Relaxed structures from a DFT study of an ordered monolayer of the aminosilane C16H34F3NSi (O-H* + R-SiMe2(NMe2) → O-SiMe2R* + HNMe2, R = 12,12,12-trifluorododecyl) on α-quartz SiO2(0001) with 9.7 geminal silanols per nm²

They can include metastable forms, forms that only their symmetry keeps from distorting, and reference structures, such as a clean host or a free molecule. Many lattices were held, and may come from another functional. Learned potentials proposed many of the starting structures, and made any amorphous part.

A slab (28 C, 6 F, 66 H, 36 O and 17 Si atoms), relaxed in rev-vdW-DF2 with the first 24 atoms held:
153
Lattice="-8.2789 -1.5933 0 5.5193 -6.3731 0 0 0 48" pbc="T T F"
H -2.756 -7.263 1.009
O -2.461 -6.338 1
H 0.924 -4.077 1.009
O 1.218 -3.152 1
H -3.676 -2.483 1.009
O -3.381 -1.558 1
H -0.725 -6.367 1.192
H -5.324 -4.774 1.192
H -1.645 -1.588 1.192
O 0.182 -6.099 1.441
O -4.417 -4.506 1.441
O -0.738 -1.32 1.441
Si 1.347 -6.998 2.098
Si -3.253 -5.405 2.098
Si 0.427 -2.218 2.098
O 2.318 -5.86 2.697
O -2.282 -4.266 2.697
O -6.881 -2.673 2.697
O -3.629 -6.429 3.291
O 0.051 -3.242 3.291
O -4.549 -1.649 3.291
Si 3.385 -5.634 3.89
Si -1.215 -4.04 3.89
Si -5.814 -2.447 3.89
O -0.725 -5.453 4.527
O -5.277 -3.863 4.482
O -1.659 -0.696 4.488
O 2.722 -4.815 5.126
O -1.954 -3.228 5.094
O -6.513 -1.605 5.111
Si 2.669 -3.299 5.698
Si -2.012 -1.726 5.699
Si -1.026 -6.481 5.76
O 1.151 -3.064 6.227
O -3.471 -1.478 6.359
O -2.47 -6.199 6.466
O 0.099 -6.258 6.923
O -4.549 -4.669 6.916
O -0.921 -1.541 6.891
Si 0.443 -2.223 7.421
Si 1.374 -7.014 7.588
Si -3.236 -5.327 7.622
O -6.851 -2.63 7.922
O 2.445 -5.974 8.231
O -2.271 -4.168 8.254
O 0.169 -3.216 8.683
O -4.575 -1.639 8.804
O -3.665 -6.27 8.882
Si -5.891 -2.487 9.23
Si -1.044 -4.085 9.343
Si 3.465 -5.672 9.463
O -0.432 -5.513 9.764
O -5.319 -3.905 9.786
H -0.912 -6.337 10.036
H 2.384 -3.074 9.997
O -1.16 -0.558 10.026
H -1.45 -1.485 10.233
H -7.73 -1.807 10.319
O -6.748 -1.635 10.365
O 2.642 -4.977 10.695
O -1.474 -3.195 10.668
H -3.52 -5.436 11.431
H -3.354 -1.316 11.404
H -4.552 -2.614 11.459
C -3.693 -2.187 11.983
Si -2.301 -3.408 12.128
H 0.379 -6.604 12.174
H -0.151 -4.928 12.226
H -2.003 -5.889 12.258
C -2.843 -5.18 12.258
Si 2.272 -4.933 12.34
H -5.287 -4.158 12.349
H 1.25 -2.706 12.422
C 0.573 -5.633 12.64
H 4.448 -6.125 12.801
C 2.187 -3.122 12.842
H -4.04 -1.827 12.956
H -3.38 -5.31 13.21
C 3.526 -5.897 13.356
H -0.797 -1.951 13.407
C -1.288 -2.911 13.643
H 3.076 -6.84 13.686
H 0.391 -5.722 13.727
H -0.478 -3.623 13.848
H -5.565 -2.344 14.065
H 3.808 -5.336 14.263
H -7.277 -2.661 14.264
C 2.239 -2.833 14.353
C -6.281 -2.946 14.651
H -3.137 -2.311 14.659
H -5.051 -4.719 14.759
H 1.497 -3.444 14.907
C -2.151 -2.739 14.915
H -2.373 -3.731 15.353
H -0.871 -1.084 15.45
H -0.17 -6.847 15.715
H -1.902 -7.169 15.834
C -1.506 -1.821 15.971
H 2.248 -6.969 16.134
C -6.18 -2.54 16.119
C -0.924 -7.417 16.294
H -5.175 -2.793 16.512
H -0.827 -2.402 16.622
H -6.905 -3.119 16.725
C -2.519 -1.044 16.815
H 4.225 -5.649 16.953
H -0.508 -4.851 17.295
H -2.229 -5.249 17.408
H -3.081 -1.729 17.479
C 3.633 -6.291 17.635
H 1.845 -5.085 17.642
C -0.915 -6.933 17.74
C -1.243 -5.446 17.874
H 0.076 -7.136 18.19
H -1.648 -7.52 18.328
H -4.563 -5.162 18.295
C 2.611 -5.423 18.368
H -1.16 -0.338 18.359
H -0.98 -2.856 18.968
H 2.072 -6.036 19.117
C 3.214 -4.198 19.057
H -2.675 -3.361 19.059
H 1.346 -3.111 19.104
C -1.268 -4.978 19.326
C -1.678 -3.52 19.515
H -5.128 -3.041 19.574
H -4.277 -6.11 19.767
H -0.271 -5.134 19.78
C 2.172 -3.36 19.799
H -1.968 -5.616 19.893
C -5.549 -3.66 20.392
H 0.813 -1.067 20.49
H 1.726 -3.969 20.609
H -3.175 -1.522 20.722
H -1.488 -0.962 20.736
H -0.222 -7.256 20.791
C -1.724 -3.124 20.99
H -4.709 -3.899 21.071
C -6.601 -2.85 21.152
C -2.189 -1.683 21.19
H -0.727 -3.26 21.444
H -2.4 -3.806 21.531
C -6.036 -1.517 21.644
F -2.695 -6.903 21.876
H 1.304 -1.842 22.01
H -5.147 -1.681 22.269
C -1.467 -7.081 22.488
C -2.319 -1.306 22.643
F -0.975 -5.825 22.729
F 2.736 -6.398 22.79
F -3.203 -2.121 23.312
F -1.137 -1.392 23.312
F -1.71 -7.651 23.696

A slab (28 C, 6 F, 66 H, 36 O and 17 Si atoms), relaxed in rev-vdW-DF2 with the first 24 atoms held:
153
Lattice="-8.2789 -1.5933 0 5.5193 -6.3731 0 0 0 48" pbc="T T F"
H -2.756 -7.263 1.009
O -2.461 -6.338 1
H 0.924 -4.077 1.009
O 1.218 -3.152 1
H -3.676 -2.483 1.009
O -3.381 -1.558 1
H -0.725 -6.367 1.192
H -5.324 -4.774 1.192
H -1.645 -1.588 1.192
O 0.182 -6.099 1.441
O -4.417 -4.506 1.441
O -0.738 -1.32 1.441
Si 1.347 -6.998 2.098
Si -3.253 -5.405 2.098
Si 0.427 -2.218 2.098
O 2.318 -5.86 2.697
O -2.282 -4.266 2.697
O -6.881 -2.673 2.697
O -3.629 -6.429 3.291
O 0.051 -3.242 3.291
O -4.549 -1.649 3.291
Si 3.385 -5.634 3.89
Si -1.215 -4.04 3.89
Si -5.814 -2.447 3.89
O -0.74 -5.472 4.499
O -5.327 -3.877 4.495
O -1.596 -0.667 4.498
O 2.653 -4.807 5.1
O -1.878 -3.194 5.12
O -6.518 -1.648 5.115
Si -1.073 -6.515 5.704
Si 2.618 -3.304 5.721
Si -1.907 -1.686 5.732
O -2.571 -6.33 6.307
O -3.391 -1.404 6.332
O 1.182 -3.005 6.42
O 0.009 -6.315 6.902
O -4.553 -4.702 6.896
O -0.818 -1.448 6.929
Si 1.37 -6.946 7.51
Si -3.246 -5.443 7.495
Si 0.466 -2.168 7.628
O -2.187 -4.318 7.978
O 2.304 -5.744 8.089
O -6.796 -2.692 8.341
O -4.433 -1.594 8.75
O -3.633 -6.371 8.785
O 0.015 -3.154 8.838
Si 3.375 -5.659 9.317
Si -1.214 -4.122 9.274
Si -5.606 -2.476 9.441
O -0.475 -5.468 9.775
O -1.543 -0.711 9.791
O -4.849 -3.841 9.95
H -2.044 -1.538 9.99
H -0.868 -6.272 10.173
H -5.283 -4.705 10.165
H -3.1 -3.579 10.35
O -2.134 -3.358 10.425
O 2.703 -4.845 10.584
O -6.096 -1.636 10.765
H -0.296 -1.752 11.214
H -3.138 -6.664 11.536
H 1.183 -2.63 11.583
C 0.478 -1.886 11.977
H -0.006 -4.284 12.127
H 0.196 -6.03 12.247
Si 2.41 -5.08 12.236
Si -6.9 -1.884 12.232
H -3.246 -1.133 12.319
C -2.466 -6.762 12.4
H -1.563 -0.663 12.407
H -1.88 -5.834 12.478
C 0.584 -5.071 12.602
H -4.14 -4.874 12.554
C 2.966 -6.785 12.799
H 0.017 -2.297 12.884
C -5.022 -5.241 13.094
H -5.725 -4.413 13.193
H -3.072 -6.84 13.312
H 0.427 -5.013 13.696
H -4.96 -2.545 13.736
C -5.836 -1.881 13.799
H 0.086 -7.236 13.883
H -2.781 -2.755 13.91
H -4.709 -5.524 14.112
C -2.585 -0.643 14.321
H -1.226 -2.317 14.608
H 1.952 -6.724 14.738
H 1.189 -2.683 14.72
C -2.311 -2.111 14.679
H 3.674 -6.364 14.827
H -7.695 -1.857 15.004
C -6.642 -2.19 15.097
H -3.113 -4.592 15.424
H -5.547 -3.987 15.515
C 1.676 -2.07 15.499
H -6.222 -1.588 15.927
C -2.819 -2.55 16.051
H -3.892 -2.292 16.143
H -1.563 -4.31 16.218
H 0.688 -4.484 16.251
C -2.639 -4.054 16.269
C 1.053 -2.44 16.843
H -3.648 -6.589 16.922
H -0.012 -2.145 16.874
H -2.304 -1.986 16.854
H 2.258 -4.227 17.006
C 1.188 -3.947 17.082
H -2.043 -6.383 17.635
C -3.223 -4.568 17.581
H -4.289 -4.273 17.649
H 0.301 -6.467 17.676
C -3.104 -6.084 17.746
H 1.552 -1.883 17.66
H 1.875 -6.23 18.432
C 0.636 -4.463 18.408
H -2.721 -4.068 18.433
C 0.801 -5.977 18.536
H -0.434 -4.195 18.499
H -1.32 -0.655 18.541
H -5.397 -2.196 18.994
C -3.633 -6.574 19.091
H 3.58 -4.701 19.19
H 0.318 -0.413 19.161
C 4.783 -6.485 19.311
H 1.149 -3.963 19.252
C 0.273 -6.583 19.837
H -3.875 -1.865 19.815
H -0.814 -6.392 19.928
H -3.105 -6.043 19.906
C -4.969 -1.711 19.894
H -5.152 -4.384 20.248
H -1.791 -2.579 20.239
H 0.743 -6.084 20.705
H -0.092 -2.415 20.723
C -1.198 -0.531 20.706
H 3.284 -6.566 20.874
C -1.108 -2.04 20.919
C -5.48 -2.427 21.146
C -4.924 -3.852 21.186
H -6.583 -2.441 21.153
H -3.829 -3.829 21.29
H 4.934 -6.389 21.466
F 1.546 -3.549 22.068
H -5.165 -1.883 22.051
C -5.442 -4.719 22.306
C -1.46 -2.451 22.328
F 3.586 -4.267 22.439
F -1.468 -3.816 22.47
F -2.714 -2.017 22.688
F -0.596 -1.95 23.251
F -5.445 -4.096 23.512

A slab (28 C, 6 F, 66 H, 36 O and 17 Si atoms), relaxed in rev-vdW-DF2 with the first 24 atoms held:
153
Lattice="-8.2789 -1.5933 0 5.5193 -6.3731 0 0 0 48" pbc="T T F"
H -2.756 -7.263 1.009
O -2.461 -6.338 1
H 0.924 -4.077 1.009
O 1.218 -3.152 1
H -3.676 -2.483 1.009
O -3.381 -1.558 1
H -0.725 -6.367 1.192
H -5.324 -4.774 1.192
H -1.645 -1.588 1.192
O 0.182 -6.099 1.441
O -4.417 -4.506 1.441
O -0.738 -1.32 1.441
Si 1.347 -6.998 2.098
Si -3.253 -5.405 2.098
Si 0.427 -2.218 2.098
O 2.318 -5.86 2.697
O -2.282 -4.266 2.697
O -6.881 -2.673 2.697
O -3.629 -6.429 3.291
O 0.051 -3.242 3.291
O -4.549 -1.649 3.291
Si 3.385 -5.634 3.89
Si -1.215 -4.04 3.89
Si -5.814 -2.447 3.89
O -0.755 -5.477 4.501
O -5.325 -3.878 4.488
O -1.588 -0.664 4.498
O 2.65 -4.805 5.1
O -1.865 -3.194 5.125
O -6.517 -1.653 5.117
Si -1.082 -6.521 5.707
Si 2.632 -3.299 5.722
Si -1.891 -1.686 5.73
O -2.572 -6.359 6.33
O -3.381 -1.412 6.32
O 1.212 -2.975 6.445
O 0.014 -6.316 6.892
O -4.521 -4.701 6.875
O -0.809 -1.443 6.932
Si 1.37 -6.961 7.489
Si -3.245 -5.462 7.513
Si 0.483 -2.137 7.646
O -2.166 -4.355 7.992
O 2.278 -5.746 8.088
O -6.816 -2.649 8.389
O -4.432 -1.584 8.744
O -3.666 -6.38 8.797
O 0.028 -3.146 8.842
Si 3.358 -5.687 9.315
Si -1.22 -4.085 9.286
Si -5.58 -2.487 9.456
O -4.815 -3.915 9.78
O -1.549 -0.735 9.77
O -0.62 -5.474 9.889
H 0.346 -5.508 10.014
H -2.044 -1.561 10.007
H -5.29 -4.71 10.117
H -3.13 -3.558 10.304
O -2.172 -3.3 10.393
O 2.589 -4.933 10.575
O -5.904 -1.788 10.884
H -0.263 -1.735 11.192
H -3.074 -6.761 11.445
H 1.166 -2.678 11.605
C 0.481 -1.906 11.979
C -2.418 -6.802 12.325
H 0.199 -6.049 12.349
H -1.839 -5.87 12.343
Si 2.43 -5.11 12.264
H 0.01 -4.298 12.268
Si -6.85 -1.927 12.252
H -3.212 -1.157 12.324
H -4.099 -4.908 12.429
H -1.529 -0.68 12.432
C 0.617 -5.099 12.698
C 2.996 -6.812 12.818
H -0.029 -2.298 12.868
C -4.961 -5.241 13.022
H -5.653 -4.401 13.121
H -3.03 -6.838 13.237
H 0.506 -5.058 13.797
H -4.958 -2.532 13.827
H -2.766 -2.797 13.908
C -5.868 -1.913 13.874
H 0.003 -7.251 13.99
H -4.602 -5.487 14.034
C -2.57 -0.687 14.337
H -1.213 -2.366 14.617
H 1.961 -6.778 14.745
H 1.191 -2.778 14.708
C -2.298 -2.16 14.684
H 3.681 -6.411 14.859
H -7.75 -1.976 15.032
C -6.69 -2.283 15.14
H -3.088 -4.652 15.426
H -5.555 -4.066 15.521
C 1.66 -2.172 15.504
H -6.307 -1.697 15.999
C -2.812 -2.606 16.052
H -3.888 -2.356 16.136
H -1.546 -4.358 16.229
H 0.7 -4.621 16.256
C -2.624 -4.108 16.273
C 1.037 -2.568 16.841
H -3.614 -6.652 16.929
H -0.033 -2.291 16.867
H -2.308 -2.038 16.859
H 2.268 -4.338 17.011
C 1.194 -4.071 17.083
C -3.213 -4.624 17.584
H -4.282 -4.339 17.642
H 0.331 -6.597 17.709
H -2.017 -6.428 17.653
H 1.521 -2.004 17.663
C -3.081 -6.138 17.755
C 0.644 -4.58 18.414
H -2.721 -4.115 18.437
H 1.9 -6.334 18.468
H -0.429 -4.321 18.499
C 0.824 -6.09 18.563
H -1.297 -0.715 18.559
C -3.616 -6.628 19.099
H -5.381 -2.304 19.054
H 3.595 -4.757 19.191
H 0.337 -0.468 19.187
H 1.15 -4.062 19.252
C -0.718 -0.165 19.328
C 0.293 -6.68 19.871
H -3.093 -6.093 19.915
H -3.86 -1.965 19.874
C -4.953 -1.808 19.949
H -0.793 -6.484 19.959
H -5.102 -4.466 20.329
H -1.797 -2.621 20.299
H 0.764 -6.17 20.733
C -1.188 -0.567 20.725
H -0.096 -2.46 20.778
H 3.294 -6.595 20.883
C -1.109 -2.073 20.967
H -6.574 -2.525 21.206
C -5.471 -2.507 21.208
C -4.909 -3.929 21.273
H -3.818 -3.899 21.415
H 4.941 -6.416 21.482
F 1.532 -3.62 22.103
H -5.165 -1.949 22.108
C -5.461 -4.794 22.376
C -1.462 -2.448 22.385
F 3.559 -4.345 22.53
F -1.493 -3.808 22.557
F -2.706 -1.984 22.743
F -0.583 -1.943 23.293
F -5.496 -4.171 23.582

A slab (28 C, 6 F, 70 H, 48 O and 22 Si atoms), relaxed in rev-vdW-DF2 with the first 32 atoms held:
174
Lattice="1.8398 -9.5597 0 8.2789 1.5933 0 0 0 48" pbc="T T F"
H 1.844 -8.857 1.009
O 2.138 -7.931 1
H 5.523 -5.67 1.009
O 5.818 -4.745 1
H 0.924 -4.077 1.009
O 1.219 -3.152 1
H 4.603 -0.89 1.009
O 4.898 0.035 1
H 3.874 -7.961 1.192
H 7.554 -4.774 1.192
H 2.955 -3.181 1.192
H 6.634 0.006 1.192
O 4.781 -7.693 1.441
O 8.461 -4.506 1.441
O 3.861 -2.913 1.441
O 7.541 0.274 1.441
Si 5.946 -8.591 2.098
Si 1.347 -6.998 2.098
Si 5.026 -3.811 2.098
Si 0.427 -2.218 2.098
O 6.917 -7.453 2.697
O 2.318 -5.86 2.697
O 5.997 -2.673 2.697
O 1.398 -1.08 2.697
O 9.25 -6.429 3.291
O 4.65 -4.835 3.291
O 8.33 -1.649 3.291
O 3.73 -0.056 3.291
Si 7.984 -7.227 3.89
Si 3.385 -5.634 3.89
Si 7.064 -2.447 3.89
Si 2.465 -0.854 3.89
O 3.862 -7.06 4.513
O 7.553 -3.873 4.502
O 2.957 -2.289 4.46
O 6.641 0.91 4.499
O 7.274 -6.401 5.105
O 2.701 -4.79 5.121
O 6.389 -1.627 5.122
O 1.765 -0.053 5.114
Si 3.539 -8.109 5.719
Si 7.247 -4.901 5.729
Si 2.666 -3.275 5.72
Si 6.329 -0.12 5.722
O 2.046 -7.925 6.332
O 4.829 0.076 6.321
O 5.792 -4.646 6.414
O 1.228 -2.985 6.428
O 3.807 -2.988 6.848
O 4.629 -7.915 6.913
O 8.37 -4.694 6.893
O 7.418 0.121 6.912
Si 5.965 -8.619 7.508
Si 1.386 -7.033 7.525
Si 5.097 -3.685 7.536
Si 0.477 -2.104 7.584
O 7.005 -7.473 8.002
O 2.504 -5.961 8.019
O 6.163 -2.597 8.103
O 1.429 -0.934 8.197
O 9.257 -6.359 8.812
O 4.601 -4.52 8.841
O 3.781 0.016 8.807
O 8.379 -1.449 8.861
Si 7.953 -7.208 9.303
Si 3.418 -5.533 9.297
Si 7.2 -2.45 9.36
Si 2.47 -0.735 9.45
O 8.023 -3.802 9.781
O 4.299 -6.735 9.967
O 6.693 1.021 10.034
H 3.962 -7.664 10.099
H 7.576 -4.656 10.054
H 1.452 -5.001 10.234
H 2.596 -2.992 10.186
O 2.961 -2.072 10.202
H 6.188 0.198 10.196
H 6.092 -6.374 10.267
O 7.076 -6.234 10.326
O 2.412 -4.764 10.356
O 1.848 0.311 10.559
O 6.414 -1.841 10.655
H 1.767 -7.219 11.613
H 9.23 -7.168 11.993
H 5.002 -4.349 11.959
Si 3.414 -8.976 12.212
H 3.955 -2.956 12.216
C 1.771 -8.089 12.29
Si 6.316 -2.281 12.286
H 5.784 -8.189 12.443
H 7.942 -4.168 12.428
H 4.656 -6.83 12.563
C 4.876 -3.442 12.582
H 8.813 -2.617 12.55
H 0.942 -1.767 12.635
C 4.805 -7.882 12.846
C 7.887 -3.144 12.833
H 5.038 -0.274 12.944
H 6.782 0.088 12.952
C 1.528 -1.015 13.197
C 6.03 -0.677 13.203
H 1.556 -7.713 13.301
H 2.548 -1.433 13.293
H 3.388 -5.492 13.569
H 4.867 -7.934 13.948
H 7.874 -3.231 13.932
H 2.554 -4.007 13.995
C 4.704 -3.858 14.058
C 3.411 -4.645 14.278
H 6.048 -0.833 14.294
H 5.568 -4.47 14.383
H 8.175 1.251 14.461
C 0.894 -0.802 14.587
H 4.699 -2.964 14.715
H 8.695 -1.299 14.671
H 2.208 -6.988 15.085
H 1.133 -5.601 15.224
H 1.486 -0.074 15.177
C 0.718 -2.104 15.38
C 1.977 -6.113 15.721
C 3.187 -5.179 15.696
H 1.69 -2.43 15.798
H 4.091 -5.717 16.045
H 7.338 -2.477 16.12
H 7.05 0.089 16.07
H 8.759 -6.717 16.179
H 7.739 -5.29 16.397
H 3.037 -4.336 16.4
C 7.937 -0.431 16.482
C 8.521 -5.901 16.891
C 7.497 -1.809 16.99
C 1.489 -6.626 17.075
H 6.987 -8.176 17.164
H 5.432 -1.245 17.212
H 5.968 -6.735 17.299
H 5.547 -3.771 17.316
H 8.288 0.191 17.326
H 2.284 -7.212 17.577
H 8.306 -2.271 17.587
H 1.259 -5.775 17.743
C 6.208 -1.766 17.81
C 6.699 -7.358 17.853
H 4.168 -8.344 17.996
C 7.937 -6.513 18.163
C 5.674 -3.141 18.218
H 3.389 -0.202 18.164
H 3.576 -2.621 18.283
C 4.856 -8.864 18.685
H 8.698 -7.141 18.666
H 6.364 -1.151 18.717
H 3.741 -5.111 18.753
H 7.67 -5.713 18.879
H 6.418 -3.649 18.855
C 4.346 -3.036 18.966
C 6.017 -7.948 19.086
F 1.214 -0.666 19.45
H 1.745 -3.763 19.5
C 3.826 -4.349 19.552
H 6.746 -8.521 19.685
H 5.646 -7.133 19.731
H 4.452 -2.302 19.787
C 2.185 0.223 19.848
H 1.794 -6.23 20.059
C 2.469 -4.16 20.234
H 4.561 -4.74 20.281
F 3.371 -8.303 20.469
F 7.925 -3.152 20.655
C 1.924 -5.457 20.834
F 2.923 -0.406 20.81
H 2.558 -3.395 21.024
C 8.868 -3.687 21.506
H 2.613 -5.869 21.589
F 8.354 -4.878 21.947
F 8.926 -2.854 22.587

A slab (28 C, 6 F, 70 H, 48 O and 22 Si atoms), relaxed in rev-vdW-DF2 with the first 32 atoms held:
174
Lattice="-1.8398 9.5597 0 -9.1988 3.1866 0 0 0 48" pbc="T T F"
H -4.596 2.296 1.009
O -4.301 3.221 1
H -9.195 3.89 1.009
O -8.9 4.815 1
H -5.516 7.076 1.009
O -5.221 8.001 1
H -10.115 8.669 1.009
O -9.82 9.595 1
H -2.565 3.192 1.192
H -7.164 4.786 1.192
H -3.485 7.972 1.192
H -8.084 9.565 1.192
O -1.658 3.46 1.441
O -6.257 5.053 1.441
O -2.578 8.24 1.441
O -7.177 9.833 1.441
Si -0.493 2.562 2.098
Si -5.092 4.155 2.098
Si -1.413 7.341 2.098
Si -6.012 8.935 2.098
O -4.122 5.293 2.697
O -8.721 6.887 2.697
O -5.041 10.073 2.697
O -9.641 11.666 2.697
O -0.869 1.538 3.291
O -5.468 3.131 3.291
O -1.789 6.317 3.291
O -6.388 7.911 3.291
Si -2.135 0.739 3.89
Si -6.734 2.333 3.89
Si -3.054 5.519 3.89
Si -7.654 7.112 3.89
O -2.544 4.099 4.502
O -7.18 5.688 4.504
O -3.452 8.876 4.486
O -8.098 10.464 4.494
O -2.795 1.558 5.124
O -7.449 3.16 5.111
O -3.738 6.342 5.114
O -8.379 7.937 5.106
Si -2.847 3.064 5.725
Si -7.487 4.664 5.733
Si -3.787 7.851 5.708
Si -8.44 9.443 5.716
O -4.357 3.242 6.304
O -5.296 8.086 6.27
O -9.891 9.725 6.392
O -8.917 4.942 6.456
O -1.761 3.307 6.923
O -6.348 4.872 6.875
O -2.724 8.078 6.93
O -7.34 9.649 6.894
Si -5.037 4.139 7.477
Si -5.985 8.965 7.452
Si -9.668 5.799 7.631
Si -10.613 10.564 7.597
O -3.958 5.227 7.986
O -4.965 10.119 7.952
O -9.608 11.678 8.245
O -8.674 6.916 8.294
O -6.318 8.023 8.737
O -5.431 3.222 8.764
O -1.808 6.407 8.842
O -0.917 1.652 8.869
Si -3.064 5.488 9.331
Si -4.05 10.315 9.294
Si -6.645 2.358 9.403
Si -7.494 7.117 9.403
O -6.705 5.756 9.847
O -3.449 8.957 9.924
O -7.723 10.581 9.964
O -2.401 4.207 10.054
H -3.895 8.079 10.057
H -2.831 3.329 10.225
H -7.086 4.903 10.185
H -5.006 6.118 10.23
H -8.114 9.708 10.206
O -4.049 6.37 10.337
H -5.934 10.971 10.32
O -3.126 1.619 10.375
O -7.248 3.242 10.658
O -8.03 7.917 10.734
H -1.901 7.495 10.884
H -9.473 4.871 11.35
H -9.785 9.988 11.847
C -10.599 10.724 11.854
Si -8.126 2.895 12.082
C -0.266 1.004 12.217
H -1.263 0.541 12.268
H -0.787 3.725 12.411
Si -7.761 7.852 12.416
H -6.789 5.514 12.542
H -5.523 6.76 12.47
H -5.941 9.536 12.51
H -2.133 7.236 12.619
H -7.511 10.359 12.603
C -6.521 6.524 12.876
C -6.961 9.466 12.925
H -9.316 4.79 13.124
H -10.038 8.491 13.134
C -9.467 7.55 13.15
H -5.979 2.808 13.406
C -7.045 2.982 13.644
H -2.003 2.437 13.951
H -6.43 6.502 13.978
H -6.877 9.5 14.026
H -7.097 3.998 14.074
H -2.269 8.836 14.32
H -9.253 10.497 14.273
C -9.596 6.924 14.549
H -2.547 3.981 14.595
H -8.861 6.108 14.695
C -9.366 11.514 14.689
C -1.807 3.173 14.753
H -2.105 6.416 14.915
C -10.824 11.684 15.154
H -4.285 7.641 15.338
H -9.367 7.674 15.331
H -5.019 10.387 15.367
H -8.706 11.542 15.575
H -4.167 2.253 15.698
H -4.138 5.187 15.725
C -2.196 7.189 15.704
H -10.888 12.487 15.915
C -3.324 1.651 16.094
C -2.059 2.511 16.107
C -3.654 7.249 16.161
H -1.191 1.875 16.376
H -6.302 6.229 16.445
H -1.566 6.836 16.543
C -4.166 5.873 16.595
H -6.524 8.847 16.685
H -5.904 3.753 16.837
H -2.135 3.284 16.894
H -7.6 10.237 16.858
H -3.758 7.963 16.999
C -5.571 5.862 17.194
H -3.462 5.453 17.339
C -6.769 9.697 17.353
C -5.56 10.627 17.449
H -8.127 4.709 17.463
C -5.987 4.47 17.676
H -8.282 7.429 17.883
H -4.707 10.072 17.884
H -5.615 6.572 18.043
H -9.293 8.874 18.013
H -9.495 11.833 18.018
H -3.94 1.887 18.159
C -7.402 4.416 18.25
H -5.269 4.127 18.446
C -8.513 8.291 18.54
H -2.57 9.605 18.508
C -7.265 9.16 18.695
C -7.777 3.04 18.805
H -0.975 2.933 18.975
H -7.5 5.169 19.055
F -2.147 7.03 19.057
H -1.933 4.419 19.157
H -6.461 8.583 19.19
C -1.858 9.395 19.324
H -7.489 10.008 19.37
H -7.085 2.772 19.622
C -1.164 3.793 19.639
C -9.083 7.785 19.866
C -2.272 8.085 19.939
H -0.167 0.603 20.1
F -3.581 8.097 20.333
H -8.334 7.16 20.384
H -9.299 8.639 20.529
F -2.922 2.529 20.629
C -1.78 3.245 20.899
F -1.524 7.757 21.033
F -0.933 2.387 21.561
F -2.124 4.22 21.786
